Relaxed structures from a DFT study of V on Rh's site at the 1/2⟨110⟩ 60° dislocation in Rh (Fm-3m)

They can include metastable forms and reference structures, such as a clean host or a free molecule. Learned potentials proposed many of the starting structures, and made any amorphous part.

The defect in the dipole's cell (Rh629V), relaxed in PBEsol with the first 426 atoms held:
630
Lattice="40.6923 0 -0.6684 1.2043 26.2167 0.6924 0 0 8.0214" pbc="T T T"
Rh 39.639 9.877 -0.299
Rh 22.783 5.244 -0.15
Rh 38.204 7.618 -0.202
Rh 35.098 9.699 -0.171
Rh 36.579 11.949 -0.233
Rh 33.828 0.95 -0.06
Rh 30.61 3.037 -0.112
Rh 35.337 3.162 -0.056
Rh 27.461 5.187 -0.125
Rh 32.133 5.243 -0.098
Rh 36.815 5.379 -0.078
Rh 24.398 7.395 -0.107
Rh 29.011 7.377 -0.102
Rh 19.806 7.525 -0.113
Rh 33.62 7.463 -0.122
Rh 25.966 9.565 -0.075
Rh 30.534 9.587 -0.102
Rh 21.406 9.667 -0.066
Rh 32.038 11.811 -0.119
Rh 38.6 1.124 0.007
Rh 40.088 3.338 0.003
Rh 2.021 7.829 0.24
Rh 0.868 5.543 0.703
Rh 36.815 22.917 0.705
Rh 38.303 25.131 0.701
Rh 2.701 1.299 0.774
Rh 40.088 20.876 0.786
Rh 41.566 23.092 0.764
Rh 7.524 1.367 0.937
Rh 4.237 3.482 0.891
Rh 40.325 14.306 0.942
Rh 38.699 18.637 0.91
Rh 12.33 1.321 1.006
Rh 9.119 3.534 1.036
Rh 40.47 7.722 1.049
Rh 38.845 12.043 1.031
Rh 37.264 16.377 1.008
Rh 13.991 3.427 1.091
Rh 5.761 5.64 1.101
Rh 37.373 9.78 1.11
Rh 35.793 14.118 1.095
Rh 25.124 5.201 1.198
Rh 29.797 5.202 1.227
Rh 20.435 5.313 1.179
Rh 34.471 5.305 1.249
Rh 15.682 5.508 1.171
Rh 10.679 5.668 1.161
Rh 22.096 7.448 1.227
Rh 26.704 7.371 1.234
Rh 31.317 7.41 1.23
Rh 35.918 7.533 1.186
Rh 17.535 7.624 1.223
Rh 13.092 7.872 1.235
Rh 32.817 9.634 1.207
Rh 34.31 11.87 1.167
Rh 36.211 1.033 1.312
Rh 32.972 3.09 1.255
Rh 37.709 3.246 1.306
Rh 39.172 5.462 1.281
Rh 8.712 7.89 1.279
Rh 23.683 9.601 1.267
Rh 28.251 9.561 1.252
Rh 19.139 9.757 1.275
Rh 14.644 9.988 1.295
Rh 10.167 10.113 1.344
Rh 16.198 12.118 1.341
Rh 4.257 7.856 1.431
Rh 5.706 10.07 1.444
Rh 7.198 12.293 1.428
Rh 11.697 12.292 1.371
Rh 13.247 14.443 1.402
Rh 8.709 14.504 1.432
Rh 14.805 16.59 1.442
Rh 2.382 25.305 1.436
Rh 2.685 12.212 1.54
Rh 4.172 14.444 1.496
Rh 1.112 16.556 1.548
Rh 5.676 16.668 1.478
Rh 10.244 16.691 1.451
Rh 2.59 18.792 1.498
Rh 7.199 18.879 1.478
Rh 11.812 18.861 1.483
Rh 4.077 21.012 1.474
Rh 13.427 21.012 1.526
Rh 8.749 21.069 1.501
Rh 5.6 23.218 1.488
Rh 7.151 25.407 1.544
Rh 1.209 9.975 1.613
Rh 15.054 23.141 1.586
Rh 10.326 23.24 1.551
Rh 11.919 25.398 1.622
Rh 35.906 25.035 1.999
Rh 0.304 1.219 2.051
Rh 1.797 3.434 2.077
Rh 37.731 20.793 2.1
Rh 39.194 23.009 2.075
Rh 40.692 25.222 2.07
Rh 5.11 1.342 2.204
Rh 40.986 18.722 2.196
Rh 9.931 1.367 2.315
Rh 6.673 3.512 2.323
Rh 3.327 5.594 2.303
Rh 41.111 12.137 2.288
Rh 39.531 16.474 2.272
Rh 36.434 18.532 2.334
Rh 14.732 1.227 2.363
Rh 16.392 3.313 2.441
Rh 11.568 3.517 2.406
Rh 39.639 9.877 2.374
Rh 36.579 11.949 2.441
Rh 38.059 14.212 2.351
Rh 22.783 5.244 2.524
Rh 27.461 5.187 2.549
Rh 18.073 5.403 2.511
Rh 13.223 5.612 2.504
Rh 8.193 5.663 2.482
Rh 38.204 7.618 2.472
Rh 35.098 9.699 2.502
Rh 33.828 0.95 2.613
Rh 30.61 3.037 2.562
Rh 35.337 3.162 2.617
Rh 32.133 5.243 2.576
Rh 36.815 5.379 2.596
Rh 24.398 7.395 2.567
Rh 29.011 7.377 2.572
Rh 19.806 7.525 2.561
Rh 33.62 7.463 2.552
Rh 15.296 7.746 2.563
Rh 10.905 7.923 2.589
Rh 25.966 9.565 2.599
Rh 30.534 9.587 2.572
Rh 21.406 9.667 2.608
Rh 16.886 9.868 2.619
Rh 32.038 11.811 2.554
Rh 38.6 1.124 2.681
Rh 40.088 3.338 2.677
Rh 6.492 7.859 2.666
Rh 7.936 10.096 2.723
Rh 12.404 10.082 2.652
Rh 18.446 12.002 2.666
Rh 13.949 12.223 2.691
Rh 9.446 12.31 2.731
Rh 15.511 14.36 2.73
Rh 4.946 12.263 2.812
Rh 6.442 14.485 2.795
Rh 10.978 14.492 2.751
Rh 3.393 16.621 2.843
Rh 7.96 16.694 2.798
Rh 12.528 16.655 2.783
Rh 4.893 18.845 2.82
Rh 14.114 18.809 2.823
Rh 9.506 18.885 2.816
Rh 1.739 20.95 2.801
Rh 6.413 21.054 2.822
Rh 3.238 23.165 2.794
Rh 4.764 25.371 2.82
Rh 2.021 7.829 2.913
Rh 3.464 10.04 2.855
Rh 1.901 14.385 2.884
Rh 11.086 21.055 2.852
Rh 7.963 23.243 2.859
Rh 12.687 23.206 2.908
Rh 9.538 25.418 2.928
Rh 14.3 25.339 2.979
Rh 2.701 1.299 3.447
Rh 0.868 5.543 3.376
Rh 36.815 22.917 3.379
Rh 41.566 23.092 3.438
Rh 38.303 25.131 3.375
Rh 40.088 20.876 3.459
Rh 7.524 1.367 3.611
Rh 4.237 3.482 3.565
Rh 40.325 14.306 3.616
Rh 38.699 18.637 3.584
Rh 12.33 1.321 3.679
Rh 9.119 3.534 3.71
Rh 40.47 7.722 3.722
Rh 38.845 12.043 3.705
Rh 37.264 16.377 3.682
Rh 13.991 3.427 3.765
Rh 15.682 5.508 3.845
Rh 5.761 5.64 3.775
Rh 10.679 5.668 3.835
Rh 37.373 9.78 3.784
Rh 34.31 11.87 3.84
Rh 35.793 14.118 3.769
Rh 32.972 3.09 3.929
Rh 25.124 5.201 3.871
Rh 29.797 5.202 3.901
Rh 20.435 5.313 3.852
Rh 34.471 5.305 3.923
Rh 22.096 7.448 3.901
Rh 26.704 7.371 3.908
Rh 31.317 7.41 3.904
Rh 35.918 7.533 3.86
Rh 17.535 7.624 3.897
Rh 13.092 7.872 3.909
Rh 23.683 9.601 3.941
Rh 28.251 9.561 3.926
Rh 32.817 9.634 3.881
Rh 19.139 9.757 3.949
Rh 36.211 1.033 3.985
Rh 37.709 3.246 3.98
Rh 39.172 5.462 3.955
Rh 8.712 7.89 3.953
Rh 14.644 9.988 3.969
Rh 10.167 10.113 4.018
Rh 16.198 12.118 4.015
Rh 11.697 12.292 4.044
Rh 4.257 7.856 4.105
Rh 5.706 10.07 4.117
Rh 7.198 12.293 4.102
Rh 13.247 14.443 4.076
Rh 8.709 14.504 4.106
Rh 14.805 16.59 4.116
Rh 10.244 16.691 4.125
Rh 4.077 21.012 4.148
Rh 2.382 25.305 4.11
Rh 2.685 12.212 4.213
Rh 4.172 14.444 4.17
Rh 1.112 16.556 4.222
Rh 5.676 16.668 4.152
Rh 2.59 18.792 4.172
Rh 7.199 18.879 4.152
Rh 11.812 18.861 4.156
Rh 13.427 21.012 4.2
Rh 8.749 21.069 4.175
Rh 5.6 23.218 4.161
Rh 10.326 23.24 4.225
Rh 7.151 25.407 4.217
Rh 1.209 9.975 4.286
Rh 15.054 23.141 4.26
Rh 11.919 25.398 4.295
Rh 0.304 1.219 4.725
Rh 39.194 23.009 4.749
Rh 35.906 25.035 4.672
Rh 40.692 25.222 4.744
Rh 1.797 3.434 4.751
Rh 37.731 20.793 4.774
Rh 5.11 1.342 4.877
Rh 39.531 16.474 4.946
Rh 40.986 18.722 4.87
Rh 14.732 1.227 5.036
Rh 9.931 1.367 4.989
Rh 6.672 3.512 4.996
Rh 3.327 5.594 4.977
Rh 39.639 9.877 5.048
Rh 41.111 12.137 4.962
Rh 38.059 14.212 5.025
Rh 36.434 18.532 5.008
Rh 16.392 3.313 5.115
Rh 11.568 3.517 5.079
Rh 38.204 7.618 5.146
Rh 36.579 11.949 5.114
Rh 30.61 3.037 5.236
Rh 22.783 5.244 5.198
Rh 27.461 5.187 5.223
Rh 32.133 5.243 5.25
Rh 18.073 5.403 5.184
Rh 13.223 5.612 5.177
Rh 8.193 5.663 5.156
Rh 24.398 7.395 5.241
Rh 29.011 7.377 5.246
Rh 19.806 7.525 5.234
Rh 33.62 7.463 5.226
Rh 15.296 7.746 5.237
Rh 30.534 9.587 5.246
Rh 35.098 9.699 5.176
Rh 32.038 11.811 5.228
Rh 33.828 0.95 5.287
Rh 35.337 3.162 5.291
Rh 40.088 3.338 5.35
Rh 36.815 5.379 5.27
Rh 6.492 7.859 5.34
Rh 10.905 7.923 5.263
Rh 25.966 9.565 5.272
Rh 21.406 9.667 5.282
Rh 16.886 9.868 5.293
Rh 12.404 10.082 5.325
Rh 18.446 12.002 5.34
Rh 38.6 1.124 5.354
Rh 7.936 10.096 5.397
Rh 13.949 12.223 5.365
Rh 9.446 12.31 5.404
Rh 15.511 14.36 5.403
Rh 10.978 14.492 5.425
Rh 3.464 10.04 5.529
Rh 4.946 12.263 5.486
Rh 6.442 14.485 5.469
Rh 3.393 16.621 5.517
Rh 7.96 16.694 5.472
Rh 12.528 16.655 5.456
Rh 4.893 18.845 5.494
Rh 14.114 18.809 5.497
Rh 9.506 18.885 5.49
Rh 1.739 20.95 5.475
Rh 6.413 21.054 5.496
Rh 11.086 21.055 5.526
Rh 3.238 23.165 5.468
Rh 7.963 23.243 5.533
Rh 4.764 25.371 5.494
Rh 2.021 7.829 5.587
Rh 1.901 14.385 5.557
Rh 12.687 23.206 5.582
Rh 9.538 25.418 5.602
Rh 14.3 25.339 5.653
Rh 0.868 5.543 6.05
Rh 38.303 25.131 6.049
Rh 2.701 1.299 6.121
Rh 40.088 20.876 6.133
Rh 36.815 22.917 6.052
Rh 41.566 23.092 6.112
Rh 4.237 3.482 6.239
Rh 7.524 1.367 6.284
Rh 40.325 14.306 6.29
Rh 38.699 18.637 6.258
Rh 12.33 1.321 6.353
Rh 13.991 3.427 6.438
Rh 9.119 3.534 6.383
Rh 5.761 5.64 6.449
Rh 40.47 7.722 6.396
Rh 38.845 12.043 6.378
Rh 35.793 14.118 6.442
Rh 37.264 16.377 6.356
Rh 25.124 5.201 6.545
Rh 20.435 5.313 6.526
Rh 15.682 5.508 6.518
Rh 10.679 5.668 6.509
Rh 35.918 7.533 6.533
Rh 37.373 9.78 6.457
Rh 34.31 11.87 6.514
Rh 32.972 3.09 6.603
Rh 29.797 5.202 6.575
Rh 34.471 5.305 6.596
Rh 39.172 5.462 6.629
Rh 22.096 7.448 6.574
Rh 26.704 7.371 6.581
Rh 31.317 7.41 6.577
Rh 17.535 7.624 6.571
Rh 8.712 7.89 6.627
Rh 13.092 7.872 6.583
Rh 23.683 9.601 6.614
Rh 28.251 9.561 6.599
Rh 32.817 9.634 6.554
Rh 19.139 9.757 6.622
Rh 14.644 9.988 6.643
Rh 36.211 1.033 6.659
Rh 37.709 3.246 6.654
Rh 10.167 10.113 6.691
Rh 16.198 12.118 6.689
Rh 11.697 12.292 6.718
Rh 4.257 7.856 6.778
Rh 5.706 10.071 6.791
Rh 7.198 12.293 6.775
Rh 4.172 14.444 6.843
Rh 13.247 14.443 6.75
Rh 8.709 14.504 6.78
Rh 14.805 16.59 6.79
Rh 5.676 16.668 6.826
Rh 10.244 16.691 6.799
Rh 2.59 18.792 6.846
Rh 7.199 18.879 6.826
Rh 11.812 18.861 6.83
Rh 4.077 21.012 6.821
Rh 8.749 21.069 6.848
Rh 5.6 23.218 6.835
Rh 2.382 25.305 6.784
Rh 2.685 12.212 6.887
Rh 1.112 16.556 6.895
Rh 13.427 21.012 6.874
Rh 15.054 23.141 6.934
Rh 10.326 23.24 6.898
Rh 7.151 25.407 6.891
Rh 1.209 9.975 6.96
Rh 11.919 25.398 6.969
Rh 35.906 25.035 7.346
Rh 0.304 1.219 7.398
Rh 1.797 3.434 7.424
Rh 37.731 20.793 7.447
Rh 39.194 23.009 7.422
Rh 40.692 25.222 7.417
Rh 40.986 18.722 7.544
Rh 5.11 1.342 7.551
Rh 41.111 12.137 7.635
Rh 39.531 16.474 7.62
Rh 14.732 1.227 7.71
Rh 9.931 1.367 7.662
Rh 6.672 3.512 7.67
Rh 3.327 5.594 7.651
Rh 38.059 14.212 7.698
Rh 36.434 18.532 7.681
Rh 16.392 3.313 7.788
Rh 11.568 3.517 7.753
Rh 8.193 5.663 7.829
Rh 18.073 5.403 7.858
Rh 13.223 5.612 7.851
Rh 15.296 7.746 7.911
Rh 10.905 7.924 7.936
Rh 6.492 7.859 8.014
Rh 16.886 9.868 7.967
Rh 12.404 10.082 7.999
Rh 18.446 12.002 8.014
Rh 13.949 12.223 8.038
Rh 7.936 10.096 8.07
Rh 9.446 12.31 8.078
Rh 15.511 14.36 8.078
Rh 6.442 14.485 8.143
Rh 10.978 14.492 8.1
Rh 7.96 16.694 8.146
Rh 12.528 16.655 8.131
Rh 1.739 20.95 8.149
Rh 3.238 23.165 8.142
Rh 3.464 10.04 8.202
Rh 4.946 12.263 8.16
Rh 1.901 14.385 8.232
Rh 3.393 16.621 8.191
Rh 4.893 18.845 8.168
Rh 14.114 18.809 8.171
Rh 9.506 18.885 8.164
Rh 6.413 21.054 8.171
Rh 11.086 21.055 8.2
Rh 7.963 23.243 8.207
Rh 4.764 25.371 8.168
Rh 12.687 23.206 8.256
Rh 14.3 25.339 8.327
Rh 9.538 25.418 8.276
Rh 19.528 1.003 -0.281
Rh 24.294 0.853 -0.245
Rh 29.063 0.85 -0.165
Rh 25.886 3.016 -0.174
Rh 21.158 3.113 -0.209
Rh 33.525 14.042 -0.164
Rh 27.501 11.755 -0.057
Rh 29.011 13.968 -0.053
Rh 22.965 11.813 -0.027
Rh 24.513 13.969 0.005
Rh 26.039 16.164 0.029
Rh 23.099 18.373 0.142
Rh 27.482 18.402 0.104
V 25.577 20.583 0.219
Rh 30.449 20.616 0.28
Rh 27.055 22.681 0.332
Rh 22.242 22.812 0.286
Rh 23.892 24.924 0.374
Rh 28.713 24.904 0.448
Rh 31.973 22.77 0.492
Rh 33.51 24.956 0.604
Rh 35.345 20.712 0.674
Rh 17.133 1.115 1.041
Rh 26.674 0.838 1.124
Rh 21.913 0.914 1.071
Rh 23.524 3.05 1.142
Rh 18.783 3.203 1.115
Rh 34.188 18.426 1.134
Rh 31.45 0.886 1.23
Rh 28.248 3.014 1.191
Rh 31.263 13.994 1.237
Rh 32.743 16.215 1.193
Rh 25.233 11.765 1.297
Rh 29.767 11.773 1.254
Rh 20.701 11.896 1.32
Rh 26.763 13.954 1.315
Rh 28.265 16.173 1.326
Rh 22.26 14.03 1.358
Rh 17.764 14.253 1.383
Rh 23.806 16.173 1.394
Rh 19.321 16.385 1.43
Rh 29.71 18.402 1.388
Rh 25.278 18.39 1.458
Rh 20.904 18.507 1.489
Rh 16.403 18.732 1.489
Rh 23.045 20.631 1.542
Rh 18.142 20.853 1.538
Rh 28.014 20.595 1.569
Rh 24.667 22.707 1.631
Rh 19.831 22.937 1.607
Rh 29.54 22.739 1.73
Rh 26.286 24.885 1.735
Rh 21.492 25.018 1.689
Rh 16.689 25.247 1.659
Rh 32.895 20.662 1.759
Rh 31.105 24.912 1.852
Rh 34.418 22.823 1.973
Rh 24.294 0.859 2.428
Rh 19.525 1.004 2.392
Rh 35.001 16.279 2.436
Rh 29.062 0.85 2.509
Rh 25.886 3.017 2.5
Rh 21.159 3.109 2.466
Rh 33.525 14.042 2.51
Rh 22.964 11.812 2.647
Rh 27.5 11.756 2.617
Rh 29.011 13.968 2.621
Rh 30.501 16.188 2.604
Rh 31.952 18.396 2.616
Rh 24.512 13.964 2.678
Rh 20.012 14.136 2.709
Rh 26.04 16.141 2.703
Rh 21.564 16.263 2.754
Rh 17.07 16.498 2.775
Rh 23.102 18.372 2.817
Rh 27.482 18.372 2.773
Rh 18.669 18.63 2.827
Rh 25.587 20.588 2.839
Rh 20.52 20.744 2.885
Rh 15.778 20.944 2.871
Rh 17.434 23.05 2.935
Rh 30.48 20.617 2.962
Rh 27.106 22.727 3.014
Rh 22.238 22.811 2.96
Rh 19.085 25.136 3.009
Rh 23.88 24.941 3.057
Rh 28.694 24.891 3.116
Rh 31.987 22.776 3.167
Rh 35.342 20.711 3.348
Rh 33.514 24.959 3.277
Rh 21.913 0.912 3.747
Rh 17.132 1.114 3.715
Rh 26.675 0.839 3.797
Rh 23.525 3.05 3.816
Rh 18.781 3.203 3.789
Rh 34.189 18.424 3.808
Rh 31.449 0.886 3.904
Rh 28.248 3.014 3.865
Rh 29.768 11.774 3.928
Rh 31.264 13.994 3.911
Rh 32.744 16.214 3.867
Rh 25.233 11.763 3.971
Rh 20.7 11.895 3.994
Rh 22.26 14.03 4.032
Rh 26.763 13.953 3.991
Rh 28.269 16.171 4
Rh 17.764 14.253 4.057
Rh 23.806 16.172 4.07
Rh 19.322 16.385 4.104
Rh 25.286 18.357 4.141
Rh 29.713 18.401 4.059
Rh 20.904 18.507 4.162
Rh 16.401 18.731 4.163
Rh 23.017 20.632 4.221
Rh 28.038 20.595 4.242
Rh 18.138 20.853 4.213
Rh 24.657 22.725 4.319
Rh 19.824 22.939 4.283
Rh 16.689 25.247 4.332
Rh 32.898 20.661 4.435
Rh 29.549 22.745 4.406
Rh 26.28 24.888 4.409
Rh 21.484 25.018 4.363
Rh 31.108 24.915 4.524
Rh 34.417 22.825 4.647
Rh 24.294 0.857 5.105
Rh 19.525 1.004 5.068
Rh 21.158 3.111 5.137
Rh 35.001 16.28 5.111
Rh 29.063 0.851 5.182
Rh 25.886 3.017 5.174
Rh 33.525 14.042 5.184
Rh 22.964 11.812 5.321
Rh 27.5 11.757 5.29
Rh 29.011 13.968 5.295
Rh 30.501 16.187 5.28
Rh 31.952 18.394 5.29
Rh 24.512 13.964 5.353
Rh 20.012 14.136 5.382
Rh 26.041 16.145 5.372
Rh 21.563 16.263 5.428
Rh 17.07 16.498 5.449
Rh 23.103 18.373 5.489
Rh 27.48 18.379 5.452
Rh 18.669 18.63 5.501
Rh 20.52 20.743 5.549
Rh 15.778 20.943 5.544
Rh 25.588 20.6 5.623
Rh 30.479 20.616 5.622
Rh 22.237 22.81 5.635
Rh 17.433 23.05 5.61
Rh 27.11 22.735 5.686
Rh 23.878 24.94 5.716
Rh 19.085 25.135 5.685
Rh 31.982 22.776 5.841
Rh 28.696 24.894 5.793
Rh 35.342 20.712 6.02
Rh 33.514 24.958 5.952
Rh 21.913 0.913 6.422
Rh 17.132 1.115 6.389
Rh 26.674 0.838 6.472
Rh 23.524 3.049 6.49
Rh 28.248 3.014 6.539
Rh 18.782 3.203 6.463
Rh 32.744 16.215 6.542
Rh 34.188 18.426 6.483
Rh 31.45 0.886 6.578
Rh 25.233 11.765 6.646
Rh 29.767 11.773 6.602
Rh 31.263 13.994 6.585
Rh 20.7 11.895 6.667
Rh 22.259 14.03 6.707
Rh 26.762 13.954 6.667
Rh 17.764 14.253 6.731
Rh 23.806 16.172 6.746
Rh 28.266 16.174 6.673
Rh 29.709 18.41 6.735
Rh 19.321 16.385 6.777
Rh 25.278 18.369 6.82
Rh 20.904 18.507 6.834
Rh 16.403 18.732 6.837
Rh 23.042 20.634 6.897
Rh 28.007 20.604 6.919
Rh 18.142 20.853 6.889
Rh 24.681 22.7 7.014
Rh 19.829 22.936 6.958
Rh 21.491 25.018 7.037
Rh 16.689 25.246 7.006
Rh 32.891 20.662 7.107
Rh 29.54 22.744 7.081
Rh 26.288 24.886 7.086
Rh 31.107 24.914 7.198
Rh 34.416 22.822 7.322
Rh 35.001 16.279 7.784
Rh 30.499 16.189 7.953
Rh 31.948 18.4 7.966
Rh 20.011 14.136 8.056
Rh 21.562 16.263 8.101
Rh 17.07 16.498 8.123
Rh 18.672 18.631 8.174
Rh 20.552 20.743 8.227
Rh 15.778 20.943 8.219
Rh 17.434 23.049 8.283
Rh 19.085 25.136 8.357
